Relaxed surfaces of Pd3AuPb2Bi2 (Cm)

Miller indices refer to the conventional cell with roughly a = 7.4 Å, b = 8.9 Å, c = 5.7 Å, beta = 108.4°. A slab's termination, or an adsorbate's site, needn't be the most stable one. Unless it was free, the lattice is the bulk crystal's, which may come from another functional.

A (001) slab (2 Au, 4 Bi, 4 Pb and 6 Pd atoms), relaxed in r2SCAN with the first 8 atoms held:
16
Lattice="5.7413 0 0 -0.9921 5.655 0 0 0 22.9289" pbc="T T F"
Au 2.739 3.261 9.707
Pd 4.689 5.584 9.726
Bi 2.812 0.308 10.305
Bi -0.182 2.823 10.305
Pb 0.061 0.073 12.624
Pb 2.554 3.042 12.633
Pd 2.944 0.153 13.28
Pd -0.358 2.926 13.28
Pb 3.743 4.457 7.187
Pb 1.273 1.516 7.358
Pd 4.149 1.556 8.009
Pd 0.816 4.355 8.009
Pd 3.489 4.155 15.038
Au 1.597 1.901 15.158
Bi 4.407 1.391 15.575
Bi 0.609 4.581 15.575

A (001) slab (2 Au, 4 Bi, 4 Pb and 6 Pd atoms), relaxed in r2SCAN with the first 8 atoms held:
16
Lattice="5.7413 0 0 -0.9921 5.655 0 0 0 22.9289" pbc="T T F"
Pb 3.743 4.457 5.937
Pb 1.273 1.516 6.108
Pd 4.149 1.556 6.759
Pd 0.816 4.355 6.759
Au 2.739 3.261 8.457
Pd 4.689 5.584 8.476
Bi 2.812 0.308 9.055
Bi -0.182 2.823 9.055
Pb 0.064 0.077 11.444
Pb 2.563 3.051 11.401
Pd 2.888 0.176 12.122
Pd -0.325 2.875 12.122
Pd 3.536 4.21 13.799
Au 1.656 1.972 13.994
Bi 4.445 1.418 14.395
Bi 0.629 4.623 14.395

A (001) slab with CO added as an adsorbate (2 Au, 4 Bi, 1 C, 1 O, 4 Pb and 6 Pd atoms), relaxed in r2SCAN with the first 8 atoms held:
18
Lattice="5.7413 0 0 -0.9921 5.655 0 0 0 22.9289" pbc="T T F"
Pb 3.743 4.457 5.937
Pb 1.273 1.516 6.108
Pd 4.149 1.556 6.759
Pd 0.816 4.355 6.759
Au 2.739 3.261 8.457
Pd 4.689 5.584 8.476
Bi 2.812 0.308 9.055
Bi -0.182 2.823 9.055
Pb 0.005 0.196 11.39
Pb 2.714 2.95 11.457
Pd -0.276 3.245 12.199
Pd 1.89 5.496 12.216
Au 1.495 1.774 13.841
Bi 4.377 1.246 14.217
Pd 3.364 3.943 14.309
Bi 0.524 4.542 14.51
C 3.396 3.972 16.237
O 3.369 3.911 17.377

A (001) slab (2 Au, 4 Bi, 4 Pb and 6 Pd atoms), relaxed in r2SCAN with the first 8 atoms held:
16
Lattice="5.7413 0 0 -0.9921 5.655 0 0 0 22.9289" pbc="T T F"
Bi 4.407 1.391 6.104
Bi 0.609 4.581 6.104
Au 1.597 1.901 6.521
Pd 3.489 4.155 6.641
Pd 2.944 0.153 8.399
Pd -0.358 2.926 8.399
Pb 2.554 3.042 9.046
Pb 0.061 0.073 9.055
Bi 2.764 0.281 11.382
Bi -0.175 2.81 11.441
Pd 4.616 5.59 12.017
Au 2.818 3.241 12.055
Pd 0.926 4.481 13.675
Pd 3.787 1.205 13.815
Pb 0.993 1.558 14.373
Pb 3.841 4.283 14.574
